Relaxed structures: Im-3m Na(110) on P6/mmm ZrB2(10-11)

9 cells of Na(110) on 8 of ZrB2(10-11), with [1-11] along [14-5-6]; the film is strained by +1.0% and +0.9% in the plane and −0.6% along its normal. The learned potential PET-MAD placed the film on the substrate, for up to three pairs of terminations. DFT then relaxed up to 6 Å on each side of the interface, with the rest of the substrate held and the rest of the film rigid, and the same atoms of each slab alone.

The interface (B96Na36Zr48), relaxed in r2SCAN+rVV10:
180
Lattice="-6.3291 8.965 0 -6.3291 -8.965 0 0 0 35.84" pbc="T T F"
B -6.327 -6.495 6.674
B -11.074 -2.013 6.674
B -7.91 -2.013 6.674
B -4.745 -2.013 6.674
B -1.581 -2.013 6.674
B -9.492 2.47 6.674
B -6.327 2.47 6.674
B -3.163 2.47 6.674
Zr -9.493 -3.911 6.922
Zr -6.329 -3.911 6.922
Zr -3.164 -3.911 6.922
Zr -11.075 0.571 6.922
Zr -7.911 0.571 6.922
Zr -4.746 0.571 6.922
Zr -1.582 0.571 6.922
Zr -6.329 5.054 6.922
B -7.91 -5.885 7.152
B -4.745 -5.885 7.152
B -9.492 -1.402 7.152
B -6.327 -1.402 7.152
B -3.163 -1.402 7.152
B -7.91 3.08 7.152
B -4.745 3.08 7.152
B -6.327 7.563 7.152
B -7.911 -4.738 8.701
B -4.746 -4.738 8.701
B -9.493 -0.256 8.701
B -6.329 -0.256 8.701
B -3.164 -0.256 8.701
B -7.911 4.227 8.701
B -4.746 4.227 8.701
B -6.329 8.71 8.701
Zr -6.33 -6.7 9.097
Zr -11.076 -2.218 9.097
Zr -7.912 -2.218 9.097
Zr -4.747 -2.218 9.097
Zr -1.583 -2.218 9.097
Zr -9.494 2.265 9.097
Zr -6.33 2.265 9.097
Zr -3.165 2.265 9.097
B -9.494 -4.175 9.406
B -6.329 -4.175 9.406
B -3.165 -4.175 9.406
B -11.076 0.307 9.406
B -7.912 0.307 9.406
B -4.747 0.307 9.406
B -1.583 0.307 9.406
B -6.329 4.79 9.406
B -9.493 -3.06 10.876
B -6.329 -3.06 10.876
B -3.164 -3.06 10.876
B -11.076 1.422 10.876
B -7.911 1.422 10.876
B -4.746 1.422 10.876
B -1.582 1.422 10.876
B -6.329 5.905 10.876
Zr -7.911 -5.016 11.23
Zr -4.747 -5.016 11.23
Zr -9.493 -0.533 11.23
Zr -6.329 -0.533 11.23
Zr -3.164 -0.533 11.23
Zr -7.911 3.949 11.23
Zr -4.747 3.949 11.23
Zr -6.329 8.432 11.23
B -6.329 -6.989 11.588
B -7.911 -2.506 11.588
B -4.747 -2.506 11.588
B -9.494 1.976 11.588
B -6.329 1.976 11.588
B -3.165 1.976 11.588
B -7.911 6.459 11.588
B -4.747 6.459 11.588
B -6.329 -5.872 13.033
B -11.076 -1.389 13.033
B -7.911 -1.389 13.033
B -4.747 -1.389 13.033
B -1.582 -1.389 13.033
B -9.494 3.093 13.033
B -6.329 3.093 13.033
B -3.165 3.093 13.033
Zr -9.495 -3.353 13.399
Zr -6.329 -3.352 13.397
Zr -3.163 -3.353 13.398
Zr -11.075 1.13 13.395
Zr -7.911 1.13 13.399
Zr -4.748 1.131 13.398
Zr -1.583 1.13 13.394
Zr -6.329 5.611 13.4
B -4.746 -5.305 13.75
B -3.164 -0.823 13.75
B -6.329 8.141 13.748
B -7.913 -5.305 13.75
B -9.495 -0.824 13.751
B -6.33 -0.823 13.751
B -7.91 3.658 13.753
B -4.749 3.658 13.754
B -6.329 -8.672 15.214
B -7.913 -4.191 15.224
B -4.746 -4.19 15.223
B -9.494 0.29 15.223
B -6.33 0.29 15.223
B -3.165 0.292 15.221
B -7.91 4.772 15.228
B -4.75 4.772 15.23
Zr -6.329 -6.143 15.545
Zr -4.745 -1.662 15.55
Zr -1.581 -1.664 15.55
Zr -11.079 -1.665 15.552
Zr -7.914 -1.664 15.552
Zr -9.493 2.819 15.553
Zr -6.331 2.816 15.565
Zr -3.167 2.82 15.552
B -9.498 -3.622 15.942
B -6.329 -3.619 15.936
B -3.162 -3.62 15.939
B -11.075 0.865 15.93
B -7.914 0.86 15.941
B -4.748 0.863 15.94
B -1.584 0.866 15.928
B -6.331 5.34 15.947
B -9.499 -2.489 17.443
B -6.329 -2.484 17.438
B -3.16 -2.48 17.441
B -11.077 2.004 17.432
B -4.747 1.992 17.447
B -1.581 2.005 17.43
B -7.916 1.986 17.452
B -6.331 6.479 17.461
Zr -6.331 -8.908 17.664
Zr -7.908 -4.442 17.695
Zr -4.746 -4.435 17.691
Zr -9.513 0.028 17.696
Zr -6.328 0.03 17.689
Zr -3.152 0.04 17.692
Zr -7.922 4.515 17.702
Zr -4.749 4.513 17.709
B -6.327 -6.379 17.988
B -11.086 -1.898 18.009
B -7.915 -1.904 18.002
B -4.744 -1.899 17.994
B -1.572 -1.895 18.008
B -9.495 2.57 18.005
B -6.335 2.567 18.047
B -3.164 2.575 18.001
Na -7.894 -6.679 20.192
Na -4.717 -6.484 20.21
Na -9.543 -2.546 20.182
Na -6.33 -2.311 20.187
Na -3.108 -2.191 20.198
Na -8.018 1.539 20.205
Na -4.688 1.769 20.187
Na -6.202 7.616 20.395
Na -6.551 4.399 20.754
Na -6.637 -4.642 23.149
Na -3.124 -3.881 23.222
Na -5.195 -0.65 23.198
Na -1.805 0.286 23.198
Na -3.798 3.47 23.227
Na -10.927 1.154 23.344
Na -8.694 -1.588 23.367
Na -7.288 2.224 23.522
Na -5.955 6.312 23.575
Na -7.349 -6.674 26.265
Na -9.459 -3.685 26.265
Na -5.943 -2.689 26.265
Na -2.426 -1.693 26.265
Na -11.569 -0.697 26.265
Na -8.052 0.299 26.265
Na -4.536 1.295 26.265
Na -10.162 3.287 26.265
Na -6.646 4.283 26.265
Na -6.646 -4.678 29.203
Na -3.13 -3.682 29.203
Na -8.755 -1.689 29.203
Na -5.239 -0.693 29.203
Na -1.723 0.303 29.203
Na -10.865 1.299 29.203
Na -7.349 2.295 29.203
Na -3.833 3.291 29.203
Na -5.942 6.28 29.203

The strained slab of Im-3m Na(110) alone (Na36), relaxed in r2SCAN+rVV10:
36
Lattice="-6.3291 8.965 0 -6.3291 -8.965 0 0 0 22.4" pbc="T T F"
Na -9.485 -3.701 6.849
Na -5.974 -2.695 6.833
Na -2.463 -1.704 6.838
Na -11.591 -0.713 6.829
Na -8.076 0.298 6.849
Na -4.559 1.297 6.817
Na -10.196 3.276 6.839
Na -6.681 4.285 6.845
Na -7.362 -6.681 6.855
Na -6.685 -4.682 9.727
Na -3.184 -3.689 9.72
Na -8.789 -1.696 9.722
Na -5.269 -0.685 9.711
Na -1.74 0.295 9.72
Na -10.911 1.28 9.719
Na -7.397 2.301 9.719
Na -3.877 3.265 9.737
Na -5.983 6.268 9.718
Na -7.375 -6.676 12.645
Na -9.485 -3.687 12.645
Na -5.969 -2.691 12.645
Na -2.453 -1.695 12.645
Na -11.595 -0.699 12.645
Na -8.079 0.297 12.645
Na -4.562 1.293 12.645
Na -10.188 3.285 12.645
Na -6.672 4.282 12.645
Na -6.672 -4.679 15.582
Na -3.156 -3.683 15.582
Na -8.782 -1.691 15.582
Na -5.266 -0.695 15.582
Na -1.749 0.301 15.582
Na -10.891 1.297 15.582
Na -7.375 2.293 15.582
Na -3.859 3.29 15.582
Na -5.969 6.278 15.582
